Relaxed surfaces of TaCNbIn (P63/mmc)

Miller indices refer to the conventional cell with roughly a = 3.1 Å, c = 30.0 Å. A slab's termination, or an adsorbate's site, needn't be the most stable one. Unless it was free, the lattice is the bulk crystal's, which may come from another functional.

A (0001) slab with CO added as an adsorbate (C13In12Nb12OTa12), relaxed in RPBE with the first 42 atoms held:
50
Lattice="0 5.5129 0 -4.7743 2.7565 0 0 0 42.3917" pbc="T T F"
In -1.591 0.919 6.158
In -3.183 3.675 6.158
In 0 3.675 6.158
Nb -3.183 1.838 8.66
Nb 0 1.838 8.66
Nb -1.591 4.594 8.66
C 0 0 9.899
C -1.591 2.756 9.899
C -3.183 5.513 9.899
Ta -1.591 0.919 11.107
Ta -3.183 3.675 11.107
Ta 0 3.675 11.107
Ta -3.183 1.838 13.594
Ta 0 1.838 13.594
Ta -1.591 4.594 13.594
C 0 0 14.814
C -1.591 2.756 14.814
C -3.183 5.513 14.814
Nb -1.591 0.919 16.049
Nb -3.183 3.675 16.049
Nb 0 3.675 16.049
In -3.183 1.838 18.495
In 0 1.838 18.495
In -1.591 4.594 18.495
In -3.183 1.838 21.397
In 0 1.838 21.397
In -1.591 4.594 21.397
Nb -1.591 0.919 23.843
Nb -3.183 3.675 23.843
Nb 0 3.675 23.843
C 0 0 25.078
C -1.591 2.756 25.078
C -3.183 5.513 25.078
Ta -3.183 1.838 26.298
Ta 0 1.838 26.298
Ta -1.591 4.594 26.298
Ta -1.591 0.919 28.784
Ta -3.183 3.675 28.784
Ta 0 3.675 28.784
C 0 0 29.993
C -1.591 2.756 29.993
C -3.183 5.513 29.993
Nb -3.183 1.837 31.228
Nb 0 1.838 31.229
Nb -1.591 4.594 31.228
In -1.592 0.919 33.735
In -3.182 3.675 33.732
In 0 3.675 33.737
C -4.577 5.233 38.7
O -0.095 3.449 39.217

A (0001) slab with CO added as an adsorbate (C13In12Nb12OTa12), relaxed in RPBE with the first 42 atoms held:
50
Lattice="0 5.5129 0 -4.7743 2.7565 0 0 0 42.3917" pbc="T T F"
In -1.591 0.919 6.158
In -3.183 3.675 6.158
In 0 3.675 6.158
Nb -3.183 1.838 8.66
Nb 0 1.838 8.66
Nb -1.591 4.594 8.66
C 0 0 9.899
C -1.591 2.756 9.899
C -3.183 5.513 9.899
Ta -1.591 0.919 11.107
Ta -3.183 3.675 11.107
Ta 0 3.675 11.107
Ta -3.183 1.838 13.594
Ta 0 1.838 13.594
Ta -1.591 4.594 13.594
C 0 0 14.814
C -1.591 2.756 14.814
C -3.183 5.513 14.814
Nb -1.591 0.919 16.049
Nb -3.183 3.675 16.049
Nb 0 3.675 16.049
In -3.183 1.838 18.495
In 0 1.838 18.495
In -1.591 4.594 18.495
In -3.183 1.838 21.397
In 0 1.838 21.397
In -1.591 4.594 21.397
Nb -1.591 0.919 23.843
Nb -3.183 3.675 23.843
Nb 0 3.675 23.843
C 0 0 25.078
C -1.591 2.756 25.078
C -3.183 5.513 25.078
Ta -3.183 1.838 26.298
Ta 0 1.838 26.298
Ta -1.591 4.594 26.298
Ta -1.591 0.919 28.784
Ta -3.183 3.675 28.784
Ta 0 3.675 28.784
C 0 0 29.993
C -1.591 2.756 29.993
C -3.183 5.513 29.993
Nb -3.199 1.847 31.24
Nb -4.764 4.583 31.225
Nb -1.576 4.591 31.225
In -1.662 0.962 33.607
In -0.04 3.627 33.786
In -3.158 3.739 33.779
C -4.197 2.439 35.672
O -4.186 2.438 36.84
